Relaxed surfaces of YAl3 (Pm-3m)

Miller indices refer to the conventional cell with roughly a = 4.3 Å. A slab's termination, or an adsorbate's site, needn't be the most stable one. Unless it was free, the lattice is the bulk crystal's, which may come from another functional.

A (111) slab (18 Al and 6 Y atoms), relaxed in r2SCAN:
24
Lattice="6.0018 0 0 3.0009 5.1977 0 0 0 27.551" pbc="T T F"
Al 1.418 0.819 7.559
Al 4.584 0.819 7.559
Y 6.002 3.465 7.618
Al 3.001 3.56 7.559
Al 6.002 1.697 10.04
Al 4.47 4.349 10.04
Al 7.533 4.349 10.04
Y 3.001 1.733 10.081
Y 0 0 12.541
Al 3.001 0.006 12.544
Al 1.506 2.596 12.544
Al 4.496 2.596 12.544
Al 1.506 0.869 15.007
Al 4.496 0.869 15.007
Al 3.001 3.459 15.007
Y 6.002 3.465 15.01
Y 3.001 1.733 17.47
Al 6.002 1.769 17.511
Al 4.532 4.313 17.511
Al 7.471 4.313 17.511
Y 0 0 19.933
Al 4.584 2.646 19.992
Al 7.42 2.646 19.992
Al 6.002 5.103 19.992

A (211) slab (21 Al and 7 Y atoms), relaxed in r2SCAN:
28
Lattice="6.0018 0 0 0 7.3506 0 0 0 27.4279" pbc="T T F"
Y 5.894 2.152 8.434
Al 5.894 6.387 8.409
Al 2.893 2.5 8.509
Al 1.543 4.597 9.311
Al 4.243 4.597 9.311
Y 2.893 7.237 10.047
Al 5.894 0.258 10.702
Al 1.472 2.445 11.043
Al 4.313 2.445 11.043
Al 2.893 4.866 11.912
Y 5.894 4.909 11.913
Al 1.475 7.301 12.894
Al 4.311 7.301 12.894
Y 2.893 2.45 13.714
Al 5.894 2.45 13.714
Al 1.475 4.95 14.534
Al 4.311 4.95 14.534
Al 2.893 0.034 15.516
Y 5.894 7.342 15.515
Al 1.472 2.455 16.385
Al 4.313 2.455 16.385
Al 5.894 4.643 16.725
Y 2.893 5.014 17.381
Al 1.543 0.303 18.117
Al 4.243 0.303 18.117
Al 2.893 2.4 18.919
Y 5.894 2.748 18.994
Al 5.894 5.864 19.019

A (221) slab (24 Al and 8 Y atoms), relaxed in r2SCAN:
32
Lattice="6.0018 0 0 3.0009 9.0026 0 0 0 26.617" pbc="T T F"
Al 2.907 7.202 7.809
Y 5.907 8.098 8.346
Al 5.908 0.76 8.714
Al 4.531 5.496 9.025
Al 7.284 5.496 9.025
Y 2.906 2.905 9.644
Al 5.907 3.275 9.638
Al 1.596 0.427 10.711
Al 4.218 0.427 10.71
Al 5.908 6.933 11.146
Y 2.907 7.059 11.147
Al 4.4 4.53 11.804
Al 7.415 4.53 11.804
Al 2.907 2.034 12.627
Y 5.908 2.053 12.577
Al 4.407 8.502 13.309
Al 7.408 8.503 13.308
Y 5.908 5.95 14.04
Al 2.907 5.968 13.99
Al 1.414 3.472 14.813
Al 4.4 3.472 14.813
Y 2.907 0.944 15.47
Al 5.908 1.069 15.471
Al 4.218 7.575 15.907
Al 7.598 7.576 15.906
Al 5.907 4.727 16.979
Y 2.906 5.097 16.973
Al 1.282 2.506 17.592
Al 4.531 2.506 17.592
Al 5.908 7.243 17.903
Y 8.908 8.907 18.271
Al 2.907 0.801 18.808

A (210) slab (42 Al and 14 Y atoms), relaxed in r2SCAN:
56
Lattice="8.4878 0 0 0 9.4896 0 0 0 28.5854" pbc="T T F"
Y 0.075 0.151 7.748
Al 1.652 2.891 8.445
Al 6.986 2.89 8.446
Al 4.319 2.425 8.586
Al 2.215 7.65 8.656
Al 6.423 7.649 8.656
Y 0.075 5.545 9.323
Y 4.319 5.465 9.284
Al 2.333 0.616 9.599
Al 6.305 0.615 9.6
Al 4.319 8.383 10.346
Al 0.075 8.425 10.448
Al 2.212 3.935 10.8
Al 6.426 3.935 10.8
Y 0.075 1.873 11.308
Al 2.201 6.638 11.33
Al 6.438 6.638 11.33
Y 4.319 1.85 11.506
Al 0.075 4.755 12.36
Al 4.319 4.772 12.359
Al 2.182 9.458 12.382
Al 6.456 9.458 12.383
Y 4.319 7.576 13.335
Al 2.172 2.813 13.361
Al 6.466 2.812 13.361
Y 0.075 7.577 13.354
Al 0.075 0.97 14.247
Al 4.319 0.928 14.339
Al 2.197 5.694 14.292
Al 6.441 5.694 14.293
Y 4.319 3.81 15.231
Al 2.223 8.575 15.224
Al 6.416 8.575 15.225
Y 0.075 3.811 15.25
Al 2.212 1.929 16.203
Al 6.426 1.929 16.203
Al 0.075 6.616 16.226
Al 4.319 6.632 16.226
Y 0.075 0.048 17.079
Y 4.319 0.025 17.278
Al 2.194 4.749 17.256
Al 6.445 4.749 17.256
Al 2.182 7.452 17.786
Al 6.456 7.452 17.786
Al 4.319 2.963 18.137
Al 0.075 3.004 18.239
Al 2.061 1.282 18.986
Al 6.577 1.282 18.986
Y 4.319 5.843 19.262
Y 0.075 5.922 19.302
Al 2.179 3.738 19.929
Al 6.459 3.738 19.929
Al 0.075 8.963 20
Al 2.742 8.497 20.14
Al 5.896 8.497 20.14
Y 4.319 1.747 20.837
